Relaxed crystal structures

Cs3NbTe4 (Pnma), relaxed in r2SCAN+rVV10:
{"group": "Pnma", "cell": {"a": 10.856, "b": 12.456, "c": 10.837}, "sites": [["Cs", "8d", 0.9551, 0.0401, 0.2957], ["Cs", "4c", 0.1386, 0.25, 0.8982], ["Nb", "4c", 0.217, 0.25, 0.4761], ["Te", "4c", 0.9931, 0.25, 0.5682], ["Te", "4c", 0.2038, 0.25, 0.2363], ["Te", "8d", 0.3319, 0.0762, 0.5456]]}

Cs3SbTe4 (Pnma), relaxed in r2SCAN+rVV10:
{"group": "Pnma", "cell": {"a": 10.61, "b": 12.617, "c": 11.206}, "sites": [["Cs", "8d", 0.9453, 0.0422, 0.314], ["Cs", "4c", 0.1483, 0.25, 0.902], ["Sb", "4c", 0.233, 0.25, 0.4685], ["Te", "4c", 1.0042, 0.25, 0.5834], ["Te", "4c", 0.1867, 0.25, 0.2304], ["Te", "8d", 0.3634, 0.0679, 0.5245]]}

Cs3WSbTe3 (Pnma), relaxed in r2SCAN+rVV10:
{"group": "Pnma", "cell": {"a": 10.693, "b": 12.49, "c": 10.752}, "sites": [["Cs", "8d", 0.9566, 0.0387, 0.2934], ["Cs", "4c", 0.1396, 0.25, 0.8962], ["W", "4c", 0.2164, 0.25, 0.4748], ["Sb", "4c", 0.9985, 0.25, 0.5603], ["Te", "4c", 0.2049, 0.25, 0.2369], ["Te", "8d", 0.3287, 0.0792, 0.5465]]}

Cs3WPTe3 (Pnma), relaxed in r2SCAN+rVV10:
{"group": "Pnma", "cell": {"a": 10.459, "b": 12.419, "c": 10.488}, "sites": [["Cs", "8d", 0.9605, 0.0377, 0.3054], ["Cs", "4c", 0.161, 0.25, 0.879], ["W", "4c", 0.2162, 0.25, 0.4736], ["P", "4c", 1.0234, 0.25, 0.5524], ["Te", "4c", 0.203, 0.25, 0.229], ["Te", "8d", 0.3343, 0.0782, 0.5455]]}

Tl4BaTe3 (I4/mcm), relaxed in r2SCAN+rVV10:
{"group": "I4/mcm", "cell": {"a": 9.074, "c": 13.506}, "sites": [["Ba", "4c", 0, 0, 0], ["Tl", "16l", 0.1479, 0.6479, 0.1594], ["Te", "4a", 0, 0, 0.25], ["Te", "8h", 0.3417, 0.8417, 0]]}

Tl4BaTe3 (P4/ncc), relaxed in r2SCAN+rVV10:
{"group": "P4/ncc", "origin": 2, "cell": {"a": 9.102, "c": 13.637}, "sites": [["Ba", "4c", 0.25, 0.25, 0.2923], ["Te", "4c", 0.25, 0.25, 0.5385], ["Te", "8f", 0.0872, 0.9128, 0.25], ["Tl", "16g", 0.4192, 0.8672, 0.4063]]}

Cs2RbVTe4 (Pnma), relaxed in r2SCAN+rVV10:
{"group": "Pnma", "cell": {"a": 10.387, "b": 12.715, "c": 10.413}, "sites": [["Cs", "8d", 0.9583, 0.0388, 0.3005], ["Rb", "4c", 0.1386, 0.25, 0.8975], ["V", "4c", 0.2183, 0.25, 0.4756], ["Te", "4c", 0.9962, 0.25, 0.5709], ["Te", "4c", 0.2051, 0.25, 0.2373], ["Te", "8d", 0.3335, 0.0879, 0.5444]]}

Cs6TaVTe8 (Pmn21), relaxed in r2SCAN+rVV10:
{"group": "Pmn2_1", "cell": {"a": 12.431, "b": 10.767, "c": 10.739}, "sites": [["Cs", "4b", 0.2109, 0.704, 0.296], ["Cs", "4b", 0.2895, 0.7902, 0.7042], ["Cs", "2a", 0, 0.8929, 0.896], ["Cs", "2a", 0, 0.3895, 0.6011], ["Ta", "2a", 0, 0.9674, 0.4758], ["V", "2a", 0, 0.4676, 0.0247], ["Te", "2a", 0, 0.742, 0.5674], ["Te", "2a", 0, 0.9554, 0.2348], ["Te", "4b", 0.174, 0.082, 0.5465], ["Te", "2a", 0, 0.2519, 0.9359], ["Te", "2a", 0, 0.4566, 0.2563], ["Te", "4b", 0.1655, 0.5787, 0.9566]]}

Cs3VTe4 (Cmc21), relaxed in r2SCAN+rVV10:
{"group": "Cmc2_1", "cell": {"a": 12.11, "b": 13.527, "c": 8.9}, "sites": [["Cs", "8b", 0.2122, 0.9615, 0.015], ["Cs", "4a", 0, 0.3136, 0.5045], ["V", "4a", 0, 0.243, 0.013], ["Te", "8b", 0.1696, 0.2222, 0.1699], ["Te", "4a", 0, 0.4111, 0.8961], ["Te", "4a", 0, 0.1157, 0.8094]]}

Cs3VTe4 (P213), relaxed in r2SCAN+rVV10:
{"group": "P2_13", "cell": {"a": 11.287}, "sites": [["Cs", "4a", 0.3057, 0.3057, 0.3057], ["Cs", "4a", 0.5727, 0.5727, 0.5727], ["Cs", "4a", 0.7819, 0.7819, 0.7819], ["V", "4a", 0.9879, 0.9879, 0.9879], ["Te", "4a", 0.1136, 0.1136, 0.1136], ["Te", "12b", 0.7777, 0.06, 0.9936]]}
